Relaxed structures: R-3 YI3(0001) on C2/c MgGeO3(110)

2 cells of YI3(0001) on 3 of MgGeO3(110), with [1-210] along [1-12]; the film is strained by +4.8% and −2.5% in the plane and −0.2% along its normal. The learned potential PET-MAD placed the film on the substrate, for up to three pairs of terminations. DFT then relaxed up to 6 Å on each side of the interface, with the rest of the substrate held and the rest of the film rigid, and the same atoms of each slab alone.

The interface (36 Ge, 36 I, 36 Mg, 108 O and 12 Y atoms), relaxed in r2SCAN+rVV10:
228
Lattice="4.2784 6.4606 0 -11.1576 6.4606 0 0 0 53.76" pbc="T T F"
O -6.721 6.324 7.314
O -1.575 6.324 7.314
O 3.57 6.324 7.314
O -2.164 3.426 7.945
O -8.176 9.886 7.945
O -3.031 9.886 7.945
Mg -1.411 1.532 7.973
Mg -7.423 7.993 7.973
Mg -2.278 7.993 7.973
Ge -6.634 4.982 8.337
Ge -1.489 4.982 8.337
Ge -7.501 11.442 8.337
O -9.143 7.484 8.674
O -3.998 7.484 8.674
O 1.147 7.484 8.674
O -4.909 4.701 8.923
O 0.236 4.701 8.923
O -5.776 11.161 8.923
Mg -3.791 2.863 9.102
Mg 1.354 2.863 9.102
Mg -4.658 9.323 9.102
O -0.392 1.97 9.608
O -6.404 8.431 9.608
O -1.259 8.431 9.608
Ge -9.213 6.108 9.699
Ge -4.068 6.108 9.699
Ge 1.077 6.108 9.699
O -7.523 5.46 9.899
O -2.378 5.46 9.899
O 2.767 5.46 9.899
O -2.849 2.823 10.915
O -8.861 9.283 10.915
O -3.716 9.283 10.915
Ge -1.157 2.24 11.111
Ge -7.169 8.701 11.111
Ge -2.024 8.701 11.111
O -9.927 6.398 11.233
O -4.782 6.398 11.233
O 0.363 6.398 11.233
O -5.435 3.661 11.79
O -0.29 3.661 11.79
O -6.302 10.121 11.79
Mg -6.479 5.563 11.856
Mg -1.334 5.563 11.856
Mg -7.346 12.023 11.856
O -1.259 0.991 12.309
O -7.271 7.452 12.309
O -2.126 7.452 12.309
Ge -3.748 3.405 12.361
Ge 1.397 3.405 12.361
Ge -4.615 9.865 12.361
O -8.14 4.865 12.772
O -2.995 4.865 12.772
O 2.15 4.865 12.772
Mg -9.032 6.662 13.068
Mg -3.887 6.662 13.068
Mg 1.258 6.662 13.068
O 1.306 2.096 13.495
O -4.706 8.557 13.495
O 0.439 8.557 13.495
O -5.641 5.879 13.821
O -0.495 5.879 13.821
O -6.508 12.339 13.821
Mg -0.447 1.313 14.248
Mg -6.46 7.774 14.248
Mg -1.314 7.774 14.248
O -1.339 3.11 14.544
O -7.352 9.57 14.544
O -2.206 9.57 14.544
Ge -5.735 4.582 14.98
Ge -0.589 4.582 14.98
O -8.213 6.976 14.985
O -3.068 6.976 14.985
O 2.077 6.976 14.985
Ge -6.602 11.042 14.98
Mg -3.02 2.398 15.398
Mg -9.032 8.858 15.398
Mg -3.887 8.858 15.398
O -4.033 4.308 15.536
O 1.113 4.308 15.536
O -4.9 10.769 15.536
O 0.444 1.504 16.058
O -5.568 7.965 16.058
O -0.422 7.965 16.058
Ge -8.307 5.743 16.212
Ge -3.162 5.743 16.212
Ge 1.983 5.743 16.212
O -6.605 5.173 16.452
O -1.46 5.172 16.452
O -7.472 11.633 16.452
O -2.007 2.424 17.313
O -8.02 8.884 17.313
O -2.874 8.884 17.313
Ge -0.305 1.853 17.553
Ge -6.318 8.314 17.553
Ge -1.172 8.314 17.553
O -9.057 6.092 17.707
O -3.912 6.092 17.707
O 1.233 6.092 17.707
O -4.58 3.288 18.229
O 0.565 3.288 18.229
O -5.447 9.749 18.229
Mg -5.593 5.199 18.368
Mg -0.448 5.199 18.368
Mg -6.46 11.659 18.368
O -0.4 0.62 18.78
Ge -2.878 3.015 18.785
O -6.412 7.081 18.78
O -1.266 7.081 18.78
Ge -8.89 9.475 18.785
Ge -3.745 9.475 18.785
O -7.274 4.487 19.221
O -2.128 4.487 19.221
O -8.14 10.947 19.221
Mg -8.165 6.283 19.518
Mg -3.02 6.283 19.518
Mg 2.125 6.283 19.518
O -8.985 8.178 19.944
O -3.839 8.178 19.944
O 1.306 8.178 19.944
O -4.774 5.5 20.271
O 0.371 5.5 20.271
O -5.641 11.961 20.271
Mg 0.419 0.935 20.697
Mg -5.593 7.395 20.697
Mg -0.447 7.395 20.697
O -0.497 2.716 20.945
O -6.508 9.179 20.951
O -1.364 9.18 20.953
Ge -4.885 4.178 21.389
Ge 0.259 4.174 21.383
Ge -5.75 10.637 21.388
O -7.36 6.596 21.464
O -2.216 6.599 21.462
O 2.932 6.594 21.456
Mg -2.145 2.023 21.887
Mg -8.156 8.485 21.893
Mg -3.014 8.486 21.895
O -3.201 3.925 21.981
O 1.943 3.917 21.975
O -4.068 10.383 21.982
O -9.85 7.647 22.526
O 0.436 7.649 22.519
O -4.712 7.655 22.53
Ge 2.822 5.337 22.646
Ge -7.471 5.343 22.658
Ge -2.327 5.346 22.657
O -5.779 4.753 22.843
O -0.636 4.75 22.836
O -6.644 11.212 22.843
O -1.105 2.12 23.82
O -7.115 8.591 23.849
O -1.986 8.579 23.844
Ge -0.294 7.936 24.044
Ge 0.583 1.475 24.052
Ge -5.428 7.938 24.063
O -8.224 5.61 24.172
O -3.074 5.627 24.171
O 2.068 5.606 24.157
Mg 0.316 4.728 24.643
Mg -4.829 4.738 24.656
Mg -5.701 11.192 24.669
O -3.739 2.901 24.799
O 1.423 2.882 24.836
O -4.585 9.34 24.854
O -10.649 6.57 25.093
O -5.498 6.567 25.097
O -0.346 6.565 25.076
Ge -2.017 2.61 25.36
Ge -8.008 9.06 25.407
Ge -2.854 9.063 25.414
O -6.44 4.147 25.808
O -1.311 4.139 25.771
Mg -7.209 6.032 25.835
Mg -2.042 6.048 25.831
Mg 3.073 6.049 25.811
O -7.327 10.609 25.813
O -1.98 1.263 26.379
O -7.923 7.717 26.435
O -2.74 7.736 26.459
I -4.412 2.936 28.861
I -4.737 7.041 28.929
I -0.721 5.189 28.967
I -8.515 4.943 29.063
I -0.964 0.603 29.182
I -8.207 9.372 29.242
Y -3.265 5.077 30.688
Y -7.113 7.062 30.798
Y 0.721 7.211 30.76
Y -6.716 11.379 30.921
I -1.858 7.183 32.379
I -2.227 2.873 32.481
I -5.711 4.996 32.487
I 1.915 5.13 32.601
I -9.54 6.968 32.611
I -5.721 9.106 32.598
I -0.952 0.614 35.988
I -8.242 4.905 35.953
I -0.524 4.905 35.953
I -4.392 7.074 35.988
I -8.208 9.082 35.953
I -0.49 9.082 35.953
Y 0.461 2.683 37.723
Y -6.903 7.021 37.704
Y 0.815 7.021 37.704
Y -2.979 9.144 37.723
I -2.052 2.631 39.437
I -5.491 9.091 39.437
I -5.91 4.796 39.467
I 1.808 4.796 39.467
I -9.394 7.074 39.472
I -1.676 7.074 39.472
I -0.736 0.513 42.894
I -0.723 4.674 42.896
I -4.175 6.974 42.894
I -8.046 9.11 42.948
I -0.328 9.11 42.948
I -4.162 11.134 42.896
Y 0.597 2.619 44.654
Y -3.208 4.733 44.657
Y -2.842 9.079 44.654
Y -6.647 11.194 44.657
I -1.881 2.678 46.42
I -5.722 4.71 46.356
I 1.996 4.71 46.356
I -9.589 6.835 46.412
I -1.871 6.835 46.412
I -5.32 9.138 46.42

The strained slab of R-3 YI3(0001) alone (36 I and 12 Y atoms), relaxed in r2SCAN+rVV10:
48
Lattice="4.2784 6.4606 0 -11.1576 6.4606 0 0 0 30.72" pbc="T T F"
I -4.579 2.882 6.667
I -8.448 5.016 6.713
I -0.729 5.01 6.719
I -4.57 7.042 6.658
I 3.145 7.043 6.662
I -8.011 9.35 6.663
Y -3.244 4.985 8.42
Y -7.049 7.103 8.424
Y 0.668 7.099 8.432
Y -6.68 11.452 8.42
I -9.564 7.08 10.13
I -1.848 7.072 10.134
I -2.274 2.748 10.185
I -5.728 5.044 10.181
I 1.994 5.04 10.183
I -5.71 9.208 10.179
I -0.958 0.621 13.63
I -8.248 4.913 13.595
I -0.53 4.913 13.595
I -4.397 7.082 13.63
I -8.214 9.09 13.595
I -0.496 9.09 13.595
Y -6.909 7.029 15.346
Y 0.809 7.029 15.346
Y 0.455 2.691 15.365
Y -2.984 9.151 15.365
I -2.058 2.639 17.079
I -5.915 4.804 17.108
I 1.803 4.804 17.108
I -9.399 7.082 17.114
I -1.681 7.082 17.114
I -5.497 9.099 17.079
I -0.741 0.521 20.536
I -0.728 4.681 20.538
I -4.181 6.981 20.536
I -4.168 11.142 20.538
I -8.052 9.118 20.59
I -0.333 9.118 20.59
Y 0.592 2.626 22.296
Y -3.213 4.741 22.299
Y -2.848 9.087 22.296
Y -6.653 11.201 22.299
I -5.728 4.718 23.998
I 1.99 4.718 23.998
I -1.886 2.685 24.062
I -9.595 6.842 24.054
I -1.876 6.842 24.054
I -5.326 9.146 24.062
